Relaxed structures: IrPt on amorphous HfSiO4

The learned potential PET-MAD made the oxide and the electrode by melting and quenching. DFT then relaxed the atoms toward forces of 0.1 eV/Å.

A periodic stack of oxide and electrode (Hf19Ir42O76Pt41Si19), relaxed in r2SCAN:
197
Lattice="10.5 0 0 0 10.5 0 0 0 27.7892" pbc="T T T"
Si 0.156 1.464 0.381
O 7.512 7.156 0.469
O 2.469 9.022 0.457
Hf 9.585 8.305 0.718
O 5.454 8.995 0.821
O 10.438 6.562 0.912
O 6.227 4.676 1.309
O 4.295 6.458 1.268
Si 6.74 8.221 1.421
Hf 6.187 0.58 1.506
O 7.801 9.493 1.468
O 4.016 0.612 1.823
O 3.649 3.883 1.887
O 0.362 1.26 1.965
Si 4.73 5.085 1.962
O 9.174 4.532 2.116
O 0.074 9.314 2.139
Hf 2.082 10.114 2.123
Si 10.025 5.886 2.32
O 8.071 1.457 2.466
Hf 7.533 3.474 2.472
O 5.793 2.237 2.648
O 9.008 7.125 2.795
O 6.53 7.736 2.949
Hf 3.863 2.247 3.007
Hf 9.396 0.197 3.301
O 0.76 5.887 3.338
O 2.653 8.726 3.355
O 4.965 5.313 3.542
O 2.266 0.932 3.762
Si 7.906 7.721 3.855
O 7.325 4.167 4.223
O 8.355 9.215 4.183
Si 3.025 8.424 4.907
O 4.142 1.949 4.975
Si 4.459 5.795 5
O 4.303 7.416 5.025
O 9.942 0.805 5.054
O 7.761 6.684 5.07
O 10.477 4.056 5.165
Hf 1.209 5.697 5.231
Si 2.962 0.89 5.291
O 3.059 5.067 5.321
Si 7.205 5.196 5.465
O 3.436 9.851 5.572
O 1.782 7.673 5.666
O 5.681 5.363 5.981
O 1.938 1.321 6.442
Si 9.738 4.253 6.585
O 8.144 4.578 6.605
Hf 0.067 1.132 6.903
O 0.015 5.667 6.957
O 9.941 2.922 7.47
Pt 2.072 7.949 8.015
Pt 5.546 8.229 8.016
Pt 10.384 9.542 8.538
Pt 10.157 6.777 8.758
Pt 4.045 6.164 9
Pt 7.988 8.531 9.247
Pt 8.243 0.706 9.3
Pt 5.74 2.112 9.302
Pt 7.993 3.428 9.308
Pt 3.473 3.52 9.531
Ir 7.844 5.979 9.588
Pt 3.491 0.859 9.816
Ir 5.865 10.145 9.813
Pt 0.871 1.107 9.859
Ir 1.767 5.572 9.858
Ir 3.726 8.674 9.852
Ir 5.8 4.664 10.133
Ir 5.905 7.366 10.447
Ir 1.307 8.097 10.505
Ir 9.854 4.766 10.573
Pt 9.384 2.283 11.25
Ir 1.479 3.382 11.17
Ir 9.51 7.242 11.24
Pt 9.808 9.914 11.255
Ir 7.172 0.496 11.808
Ir 2.459 9.961 11.825
Pt 5.835 2.73 11.887
Pt 3.817 4.68 12.097
Pt 7.742 4.836 12.246
Ir 5.022 9.334 12.215
Pt 3.395 1.938 12.387
Pt 1.114 5.747 12.437
Pt 3.201 7.366 12.438
Pt 7.506 8.381 12.406
Pt 0.755 1.325 12.746
Ir 5.701 6.509 12.854
Ir 0.659 8.353 13.033
Ir 7.812 2.298 13.514
Pt 10.138 3.751 13.49
Pt 9.085 6.645 13.81
Pt 8.955 10.304 13.782
Ir 2.293 3.726 14.1
Ir 5.916 4.191 14.088
Ir 3.523 10.415 14.137
Pt 6.192 0.27 14.369
Ir 3.77 5.816 14.716
Ir 4.908 8.303 14.65
Ir 1.054 10.348 14.746
Ir 4.35 2.197 14.925
Ir 0.811 5.755 14.993
Ir 7.536 8.461 15.07
Pt 2.287 8.073 15.187
Pt 9.672 1.814 15.356
Pt 8.288 4.616 15.393
Ir 6.195 6.297 15.676
Pt 10.144 8.29 15.689
Ir 6.881 2.347 15.907
Pt 1.839 2.03 16.069
Ir 4.94 4.186 16.52
Ir 4.139 9.891 16.621
Ir 0.005 3.84 16.724
Ir 2.443 4.697 16.65
Ir 8.294 6.932 17.065
Ir 3.842 7.02 17.142
Ir 0.261 10.432 17.108
Pt 8.42 9.587 17.405
Ir 4.128 1.884 17.531
Pt 0.206 6.314 17.544
Pt 6.146 8.362 17.508
Ir 6.273 0.511 17.63
Ir 8.585 1.676 17.773
Ir 8.507 4.537 18.049
Pt 1.735 8.312 18.011
Ir 6.203 5.735 18.227
Ir 2.379 0.247 18.352
Ir 6.414 3.027 18.36
Ir 0.463 2.019 18.606
Pt 4.196 4.212 19.137
Pt 1.499 4.449 19.051
Pt 4.16 8.951 19.133
Pt 3.13 6.541 19.556
Pt 2.758 2.223 19.845
Pt 8.965 2.976 19.964
O 6.65 6.039 20.216
O 7.286 8.809 20.775
O 4.795 10.183 20.918
Si 7.194 7.259 21.134
Si 3.496 0.602 21.306
O 6.096 3.667 21.729
Hf 5.072 5.44 21.706
O 3.105 6.105 21.689
O 8.565 6.751 21.838
O 2.387 10.042 21.848
O 8.697 2.777 22.077
O 0.532 6.345 22.214
O 5.939 7.226 22.215
O 10.222 8.89 22.268
Hf 6.247 9.634 22.327
O 6.888 1.021 22.415
O 3.783 1.679 22.541
Si 7.055 2.645 22.451
O 1.758 3.971 22.502
Si 1.882 5.567 22.614
Si 9.846 7.362 22.564
O 0.598 1.417 23.093
Hf 1.09 9.899 23.248
Hf 2.344 2.463 23.642
O 4.696 5.145 23.63
O 4.743 9.591 23.665
O 7.535 8.864 23.79
Hf 9.276 1.865 23.87
O 7.281 2.929 24.066
O 2.101 5.921 24.203
O 9.634 7.34 24.25
O 2.6 0.478 24.698
O 1.588 8.575 24.682
Si 8.168 7.91 24.886
Si 4.186 10.412 24.887
O 10.322 0.05 25.082
O 10.059 3.132 25.051
O 2.907 3.462 25.206
O 5.08 1.181 25.304
Hf 3.861 5.187 25.347
O 8.096 1.041 25.467
O 7.583 6.562 25.49
Hf 0.914 6.822 25.644
Hf 6.453 2.413 25.905
Si 9.065 10.424 26.104
O 8.433 8.923 26.22
O 3.853 9.431 26.179
O 5.467 4.127 26.273
O 10.309 5.328 26.328
O 5.147 6.643 26.43
Hf 1.806 9.813 26.4
Si 9.673 3.875 26.454
O 2.615 6.567 26.624
O 8.045 3.933 26.689
O 0.344 8.414 26.909
Hf 6.765 5.601 26.994
O 1.537 0.957 27.506
O 9.54 0.313 27.622
Hf 3.97 7.765 27.629
O 6.522 1.551 27.746
O 10.218 2.924 27.668

A periodic stack of oxide and electrode (Hf19Ir42O76Pt41Si19), relaxed in r2SCAN:
197
Lattice="10.5 0 0 0 10.5 0 0 0 27.3388" pbc="T T T"
Hf 9.934 4.619 0.068
O 2.575 10.264 0.222
O 1.374 4.239 0.332
O 1.758 7.437 0.346
O 5.182 0.699 0.364
O 8.875 0.897 0.38
O 3.808 5.169 0.461
O 3.423 2.507 0.923
O 7.586 8.717 0.889
Hf 5.77 9.306 0.891
Si 2.794 4.056 1.035
Hf 1.196 9.26 1.149
Hf 8.642 7.21 1.518
O 9.81 3.029 1.634
Si 9.639 1.433 1.696
O 5.988 3.671 1.858
O 0.516 0.628 2.003
O 9.633 5.41 2.026
O 6.99 6.198 2.025
Hf 5.107 1.988 2.065
O 4.728 8.561 2.397
O 6.403 0.401 2.511
O 10.1 8.399 2.502
O 2.714 4.249 2.634
Si 6.479 4.904 2.832
O 2.466 9.765 3.04
O 8.797 1.279 3.081
Hf 9.614 4.065 3.539
Si 7.563 0.349 3.642
Si 3.757 8.872 3.599
O 7.692 4.229 3.665
O 5.266 5.301 3.849
O 8.058 9.32 3.848
O 4.575 1.993 3.964
O 1.078 2.71 4.049
Si 9.585 8.769 4.041
Hf 1.356 0.656 4.079
Si 1.994 4.111 4.053
O 0.798 5.2 4.204
O 3.106 7.599 4.363
O 10.467 9.961 4.661
O 4.525 9.728 4.752
O 9.554 7.405 4.861
O 7.162 1.072 5.013
O 3.147 4.229 5.163
Si 4.647 4.909 5.294
O 2.417 0.401 5.691
Hf 5.56 1.916 5.687
O 9.459 4.369 5.679
O 5.6 3.849 6.027
Si 3.138 7.25 5.969
Hf 10.383 6.078 6.065
O 4.413 6.255 6.187
Si 3.717 10.054 6.15
O 1.755 6.604 6.37
O 3.387 8.625 6.821
O 4.744 0.513 6.928
Pt 8.506 4.404 7.685
Pt 8.529 1.762 7.935
Pt 8.523 7.115 7.958
Pt 8.548 9.695 8.031
Pt 0.33 0.581 8.436
Pt 5.118 1.929 8.604
Pt 0.194 5.817 8.846
Pt 0.191 3.181 8.909
Pt 0.169 8.451 8.855
Pt 4.374 6.54 9.036
Pt 2.528 1.891 9.366
Pt 6.519 8.417 9.353
Ir 6.944 5.744 9.472
Pt 2.393 4.586 9.584
Ir 7.099 0.489 9.729
Ir 5.014 4.141 9.657
Ir 7.411 3.118 9.759
Ir 2.18 9.809 9.928
Ir 2.006 7.222 10.226
Pt 8.765 7.633 10.848
Ir 4.252 8.489 10.761
Ir 4.235 0.557 10.936
Pt 9.068 4.91 10.869
Pt 0.52 1.119 11.016
Ir 0.418 8.909 11.546
Pt 3.596 3.163 11.614
Ir 0.885 3.724 11.585
Pt 3.96 5.891 11.592
Pt 8.78 10.355 11.618
Ir 6.281 9.658 11.839
Pt 6.385 1.805 11.895
Ir 9.005 2.558 11.898
Pt 6.455 4.416 11.933
Pt 6.422 7.041 11.915
Ir 0.319 6.347 12.085
Ir 2.321 0.017 12.673
Ir 2.54 7.856 12.826
Ir 8.511 5.779 13.362
Pt 2.21 5.105 13.468
Ir 4.803 0.302 13.609
Ir 10.48 1.051 13.63
Pt 8.143 8.533 13.63
Ir 2.125 2.453 13.698
Pt 4.955 2.944 13.873
Pt 7.637 0.647 14.021
Pt 5.186 5.6 14.042
Ir 7.684 3.337 14.095
Ir 10.337 3.744 14.066
Pt 5.208 8.223 14.064
Ir 0.357 9.078 14.131
Ir 0.181 6.485 14.634
Ir 2.96 9.434 14.919
Ir 3.095 6.848 15.244
Ir 7.129 6.827 15.402
Ir 3.55 1.494 15.589
Ir 9.197 2.03 15.743
Pt 3.553 4.269 15.733
Ir 8.912 4.909 15.874
Ir 6.312 1.979 16
Pt 1.033 0.309 16.136
Ir 9.169 8.145 16.071
Ir 5.277 10.005 16.075
Ir 6.353 4.544 16.204
Pt 1.295 2.945 16.362
Pt 7.856 10.322 16.43
Ir 1.203 8.16 16.503
Ir 1.397 5.525 16.723
Ir 3.127 9.757 17.5
Ir 3.19 7.203 17.822
Ir 9.688 3.434 17.86
Ir 5.377 6.045 17.983
Ir 7.554 7.398 17.982
Pt 9.842 0.854 18.081
Pt 3.061 1.939 18.122
Ir 5.359 3.288 18.117
Pt 9.781 6.018 18.08
Ir 5.352 0.717 18.316
Pt 3.17 4.641 18.427
Pt 5.323 8.615 18.367
Pt 10.009 8.675 18.435
Pt 7.523 4.736 18.648
Pt 7.576 2.089 18.77
Pt 7.584 9.905 18.91
O 0.637 8.952 20.298
O 0.47 1.21 20.4
O 10.41 3.81 20.927
O 7.995 4.957 21.063
O 10.201 6.503 21.081
O 5.015 2.959 21.218
Si 0.289 10.292 21.16
Si 0.711 2.5 21.416
O 2.309 2.783 21.392
Si 9.547 5.091 21.496
O 9.296 9.935 21.732
Hf 6.184 4.456 21.804
Si 3.753 2.405 22.048
Hf 0.79 7.821 22.131
O 3.799 0.8 22.285
O 4.897 5.834 22.277
O 2.817 8.135 22.314
O 1.267 9.997 22.452
O 0.108 1.853 22.781
O 9.646 5.022 23.135
O 1.556 6.081 23.069
Hf 3.579 6.672 23.432
O 7.042 0.283 23.54
O 3.857 3.194 23.468
Hf 8.685 9.632 23.542
Hf 3.2 9.9 23.462
O 6.833 4.098 23.592
O 7.487 8.049 23.701
Si 0.556 5.081 23.934
O 10.289 8.205 23.931
O 1.286 3.685 23.959
O 4.771 8.348 23.98
Hf 0.789 1.883 24.641
Si 6.232 8.041 24.715
O 2.149 0.373 24.864
O 4.732 0.551 24.949
Si 6.348 0.393 24.976
O 9.509 0.429 24.986
Si 3.648 3.677 24.988
O 3.456 5.307 25.025
O 2.389 7.694 25.124
O 0.306 5.588 25.449
O 6.086 6.544 25.352
Hf 6.598 4.589 25.456
O 2.567 2.704 25.74
O 6.567 9.383 25.685
O 7.246 1.501 25.814
O 5.027 3.409 25.817
Hf 0.431 7.668 25.861
O 9.95 2.593 26.062
Si 8.84 1.369 26.169
Hf 3.528 1.086 26.58
O 8.083 4.325 26.632
Hf 3.389 6.793 26.749
O 0.014 9.244 26.956
O 4.694 8.133 27.065
O 9.506 6.699 27.159

A periodic stack of oxide and electrode (Hf19Ir42O76Pt41Si19), relaxed in r2SCAN:
197
Lattice="10.5 0 0 0 10.5 0 0 0 27.1188" pbc="T T T"
O 5.208 9.287 0.033
Hf 0.669 2.37 0.34
O 3.128 5.209 0.341
Hf 9.906 5.845 0.49
O 9.322 1.785 0.563
O 0.897 7.162 0.647
Si 1.726 8.55 0.693
O 7.71 9.355 0.893
O 5.267 6.841 1.23
Si 4.762 8.388 1.319
O 8.539 6.708 1.489
O 3.153 8.33 1.483
O 0.867 9.668 1.515
O 10.386 4.28 1.823
O 1.78 2.003 1.942
O 7.104 2.318 1.925
Hf 4.144 5.403 1.925
O 4.264 3.132 2.175
Hf 7.794 8.201 2.579
O 5.595 8.895 2.612
Si 5.835 2.975 2.694
O 3.98 0.664 2.83
Si 3.112 2.002 2.773
O 6.064 4.607 2.833
Si 0.213 9.753 3.014
O 9.98 0.685 3.243
O 9.588 8.632 3.237
Si 10.116 4.488 3.408
O 2.968 5.841 3.4
Hf 8.227 1.389 3.626
O 8.518 4.443 3.714
O 7.297 10.212 3.819
O 0.348 5.849 3.9
O 7.148 6.791 3.942
O 5.885 2.142 4.077
Si 7.109 5.219 4.065
O 1.432 9.608 4.072
Hf 5.233 10.303 4.093
O 2.816 2.527 4.285
O 0.221 3.248 4.291
Si 1.839 5.978 4.563
O 3.945 8.98 4.736
Si 1.591 3.161 5.172
Si 2.401 8.912 5.159
O 6.482 4.518 5.369
O 1.953 7.361 5.369
O 8.036 1.928 5.492
O 1.985 4.691 5.561
O 5.087 0.697 6.059
Hf 6.199 2.725 6.198
O 1.531 2.139 6.415
O 2.292 9.795 6.536
Hf 3.26 1.17 6.964
O 4.311 2.962 6.992
Pt 8.752 2.74 7.3
Pt 8.735 0.311 8.182
Pt 5.871 0.451 8.246
Ir 9.608 8.3 8.209
Pt 1.824 8.581 8.367
Pt 0.679 1.72 8.629
Pt 4.348 4.26 8.642
Pt 7.059 4.215 8.695
Pt 4.484 8.581 8.737
Pt 1.744 4.181 8.86
Ir 7.144 8.622 8.9
Ir 9.656 4.137 9.145
Ir 0.42 6.368 9.103
Pt 3.125 0.344 9.385
Ir 5.672 6.417 9.487
Ir 3.035 6.512 9.47
Ir 8.394 6.513 9.701
Ir 7.274 0.533 10.367
Ir 9.228 9.418 10.389
Pt 5.61 2.651 10.573
Ir 0.874 0.18 10.726
Pt 2.986 2.607 10.677
Ir 8.178 2.79 10.841
Pt 0.988 8.104 10.886
Ir 5.044 9.759 10.951
Ir 0.247 2.673 11.058
Ir 4.284 5.005 11.252
Ir 6.846 4.979 11.293
Pt 1.585 5 11.408
Ir 6.733 7.793 11.353
Pt 9.476 5.001 11.758
Pt 2.954 7.066 12.213
Ir 9.187 7.571 12.184
Ir 2.809 9.657 12.168
Pt 9.328 0.702 12.422
Pt 4.536 1.22 12.643
Ir 6.891 10.106 12.748
Ir 1.689 1.412 12.82
Ir 4.937 8.437 13.172
Pt 3.141 3.637 13.274
Pt 5.774 3.606 13.254
Pt 8.334 3.024 13.46
Ir 0.564 6.241 13.538
Pt 7.131 6.359 13.466
Pt 0.455 8.942 13.531
Ir 0.436 3.571 13.619
Pt 4.4 5.915 14.023
Pt 8.389 8.674 14.484
Ir 0.185 0.647 14.839
Ir 8.02 0.721 14.804
Pt 8.941 5.206 14.874
Pt 2.756 10.168 14.858
Ir 5.467 10.329 14.911
Pt 2.331 7.542 15.034
Pt 2.274 2.27 15.345
Pt 6.08 7.746 15.449
Pt 5.946 2.334 15.465
Pt 2.021 4.941 15.457
Ir 6.262 5.019 15.68
Pt 9.513 2.793 15.837
Pt 10.186 7.283 15.859
Ir 4.117 3.771 16.462
Ir 4.066 6.458 16.732
Ir 1.448 0.447 17.124
Ir 6.733 0.447 17.142
Ir 9.35 0.398 17.106
Ir 4.081 0.513 17.056
Ir 0.133 4.742 17.231
Ir 8.076 4.546 17.347
Ir 7.999 8.695 17.251
Ir 2.823 8.777 17.414
Ir 5.409 8.913 17.626
Pt 0.172 8.815 17.837
Ir 6.507 6.554 17.882
Ir 0.163 2.465 18.16
Pt 2.698 2.474 18.236
Ir 9.279 6.624 18.219
Pt 8.039 2.302 18.424
Pt 5.332 2.378 18.403
Pt 1.612 6.52 18.372
Pt 3.782 4.797 18.784
Ir 4.115 7.342 19.134
Pt 6.64 4.462 19.385
O 0.597 4.705 20.453
O 9.201 6.241 20.472
Si 0.425 6.408 20.471
O 0.326 8.116 20.525
O 5.747 9.686 20.823
O 8.419 9.324 20.927
O 2.923 10.43 20.953
O 3.887 7.988 21.348
O 1.675 2.234 21.402
O 5.994 4.549 21.432
Si 7.002 8.896 21.541
Si 9.942 9.052 21.488
Si 4.226 9.599 21.463
O 0.258 10.459 21.504
Si 1.689 0.671 21.729
Hf 7.784 5.402 21.652
O 6.835 7.28 21.77
O 1.271 6.425 22.026
Hf 1.209 4.06 22.171
O 3.121 4.713 22.184
O 8.419 3.632 22.466
Hf 4.812 3.997 22.932
Hf 3.234 6.816 22.933
O 9.737 8.298 22.925
O 7.862 0.929 22.965
O 4.393 10.179 22.976
O 5.589 2.229 23.15
O 6.782 9.217 23.151
O 10.245 2.108 23.324
Si 8.621 2.259 23.286
O 1.882 0.594 23.441
O 10.337 5.07 23.471
O 4.971 5.899 23.571
O 1.954 8.399 23.569
O 7.567 5.791 23.799
Hf 6.097 0.544 23.916
Hf 0.389 7.045 23.938
Hf 6.299 7.426 24.027
O 1.836 3.169 24.125
Si 1.036 1.774 24.269
O 4.379 8.098 24.4
O 2.17 6.059 24.562
Hf 3.094 9.615 24.701
O 8.236 2.721 24.85
Hf 8.873 4.749 24.826
O 4.268 3.679 24.987
O 4.295 0.868 25.238
O 9.756 6.452 25.578
O 0.721 1.275 25.734
O 7.018 8.176 25.676
Hf 2.45 4.489 25.761
O 7.001 0.352 25.857
Si 4.289 2.332 25.99
O 2.119 9.114 26.338
O 0.547 4.135 26.42
O 2.849 2.579 26.697
Si 6.809 9.428 26.698
O 5.633 2.538 26.847
O 8.311 4.386 26.77
Hf 7.67 2.436 26.884

A periodic stack of oxide and electrode (Hf19Ir42O76Pt41Si19), relaxed in r2SCAN:
197
Lattice="10.5 0 0 0 10.5 0 0 0 26.8488" pbc="T T T"
O 8.613 2.108 0.144
Hf 4.293 1.554 0.526
Si 10.109 1.655 0.51
O 9.227 6.666 0.538
O 2.699 10.056 0.495
O 10.1 0.006 0.626
O 5.989 2.549 0.649
O 1.164 4.634 0.931
Si 7.495 2.767 1.121
O 7.856 4.313 1.278
Hf 0.437 6.437 1.406
O 6.197 7.285 1.419
O 8.678 8.803 1.735
O 5.372 0.267 1.872
O 0.888 8.605 1.879
Si 2.458 9.329 1.933
O 3.041 1.979 1.972
O 0.065 2.234 1.976
O 3.436 5.066 1.955
Si 10.012 9.617 2.023
O 3.567 8.198 2.147
Hf 7.793 6.078 2.151
Hf 1.893 3.401 2.372
O 7.678 1.79 2.53
Si 6.275 0.955 3.01
O 9.632 6.041 2.986
O 2.372 10.323 3.187
Hf 5.189 8.169 3.341
O 10.076 10.466 3.355
Si 3.221 5.515 3.531
O 1.605 5.992 3.496
O 6.902 4.958 3.6
O 7.247 7.511 3.792
O 6.779 10.164 3.915
Hf 9.73 1.844 4.04
O 5.555 2.026 3.951
O 0.677 3.397 4.052
O 4.349 6.519 4.071
O 3.071 4 4.155
O 4.308 9.375 4.618
Hf 10.434 5.246 4.717
Si 2.959 10.275 4.723
O 8.899 3.695 4.773
Si 7.507 4.557 5.006
Si 8.146 7.601 5.155
O 9.671 8.143 5.229
O 3.248 1.3 5.297
O 8.676 0.46 5.498
Si 7.195 10.261 5.521
O 0.474 1.435 5.564
O 8.333 5.971 5.586
O 1.802 9.534 5.577
Hf 5.144 2.302 5.858
Hf 1.97 3.018 5.87
O 6.558 3.779 6.018
O 7.271 8.694 6.042
Hf 10.465 9.906 6.123
O 1.07 4.813 6.199
O 6.165 0.642 6.345
O 3.786 3.661 6.584
Pt 3.791 6.809 7.676
Pt 1.835 0.199 8.529
Pt 4.088 9.332 8.465
Pt 4.202 1.47 8.641
Pt 1.835 2.83 8.638
Pt 6.503 2.869 8.567
Ir 4.149 4.189 8.565
Pt 9.985 6.799 8.627
Pt 1.828 5.47 8.687
Ir 1.809 8.084 8.709
Ir 10.021 9.442 8.784
Pt 7.668 8.224 8.851
Pt 10.088 1.562 9.069
Pt 10.085 4.165 9.111
Pt 7.743 5.371 9.229
Pt 7.824 0.387 9.496
Pt 5.468 6.672 9.598
Pt 5.886 9.308 10.448
Ir 8.214 2.93 10.613
Ir 5.859 1.504 10.746
Ir 5.811 4.234 10.738
Ir 3.458 5.356 10.938
Ir 9.152 7.85 10.888
Pt 3.541 7.982 10.928
Ir 1.222 9.306 10.895
Ir 3.545 0.103 10.96
Pt 3.506 2.745 10.982
Pt 1.104 6.682 11.174
Pt 1.19 1.394 11.262
Ir 1.194 4.044 11.292
Ir 9.382 5.249 11.506
Ir 9.482 10.393 11.562
Ir 7.04 6.46 11.66
Pt 9.889 2.737 12.732
Pt 7.645 1.379 12.779
Pt 7.704 8.912 12.771
Pt 5.269 0.138 12.986
Ir 7.461 4.199 12.959
Pt 5.226 7.993 13.015
Ir 5.182 2.79 13.063
Ir 5.099 5.387 13.055
Ir 0 8.446 13.054
Ir 2.895 3.992 13.297
Ir 2.805 6.667 13.29
Pt 2.643 9.265 13.284
Ir 2.904 1.403 13.39
Pt 0.555 5.214 13.601
Ir 0.542 0.363 13.81
Pt 8.71 6.568 13.849
Ir 1.116 2.73 14.849
Ir 7.031 10.496 14.934
Ir 9.184 4.051 15.017
Pt 6.824 2.624 15.113
Ir 9.224 1.453 15.241
Pt 6.764 5.308 15.343
Ir 4.554 6.843 15.262
Pt 0.594 7.268 15.264
Ir 6.944 7.956 15.306
Ir 9.335 9.312 15.295
Pt 4.381 9.623 15.305
Ir 4.357 3.548 15.502
Ir 2.389 5.246 15.531
Ir 1.505 9.743 16.015
Ir 3.147 1.395 16.071
Ir 5.699 0.978 16.908
Ir 2.696 7.546 16.872
Ir 8.811 7.289 16.992
Ir 10.312 2.902 17.136
Ir 7.617 9.716 17.303
Ir 10.003 0.271 17.449
Ir 8.602 4.739 17.38
Pt 0.507 5.663 17.435
Ir 6.166 3.619 17.47
Pt 5.368 8.147 17.471
Pt 2.226 3.712 17.646
Pt 4.178 5.499 17.578
Ir 7.977 1.798 17.821
Pt 3.529 9.958 17.857
Pt 0.441 8.41 18.002
Pt 6.661 6.091 18.104
Pt 1.67 1.193 18.328
Pt 4.103 2.156 18.492
Pt 10.034 1.956 19.58
O 9.928 7.809 19.938
O 7.613 9.216 20.305
O 5.975 0.758 20.471
O 4.132 2.648 20.585
Si 9.033 8.837 20.908
Si 6.407 9.885 21.193
Si 5.461 2.039 21.331
O 0.837 2.678 21.294
O 10.292 5.327 21.281
Si 10.411 6.894 21.272
O 5.188 8.815 21.284
O 6.661 3.076 21.624
O 9.911 9.976 21.579
O 1.129 7.673 21.919
O 2.307 0.157 22.049
Hf 2.648 2.082 21.977
O 8.995 7.557 22.056
O 2.541 4.506 22.408
O 3.915 6.835 22.526
O 4.752 1.587 22.744
Si 4.992 8.032 22.699
O 6.957 10.201 22.675
Hf 0.494 4.143 22.752
Hf 0.953 9.534 22.788
O 6.397 7.38 23.138
Si 3.621 5.396 23.21
Hf 6.704 3.724 23.48
O 4.955 4.604 23.575
O 8.133 5.044 23.734
O 1.867 2.519 23.828
O 4.548 9.146 23.822
O 9.917 2.847 23.862
Hf 8.12 6.96 23.91
O 0.416 5.88 24.061
O 0.467 0.293 24.27
Hf 6.058 0.396 24.339
O 1.843 8.317 24.441
Si 0.527 1.877 24.548
O 6.79 2.173 24.599
O 2.907 5.81 24.683
Si 1.498 6.75 24.858
O 9.362 8.204 24.919
Hf 3.367 9.291 25.536
O 4.36 0.531 25.569
O 7.134 9.969 25.739
O 7.054 7.206 25.823
O 0.605 2.075 26.171
O 4.515 8.011 26.335
O 3.413 3.188 26.483
O 1.596 6.787 26.494
Hf 8.368 8.677 26.514
O 5.109 5.517 26.564
Si 5.695 6.985 26.724
Hf 3.2 5.022 26.754
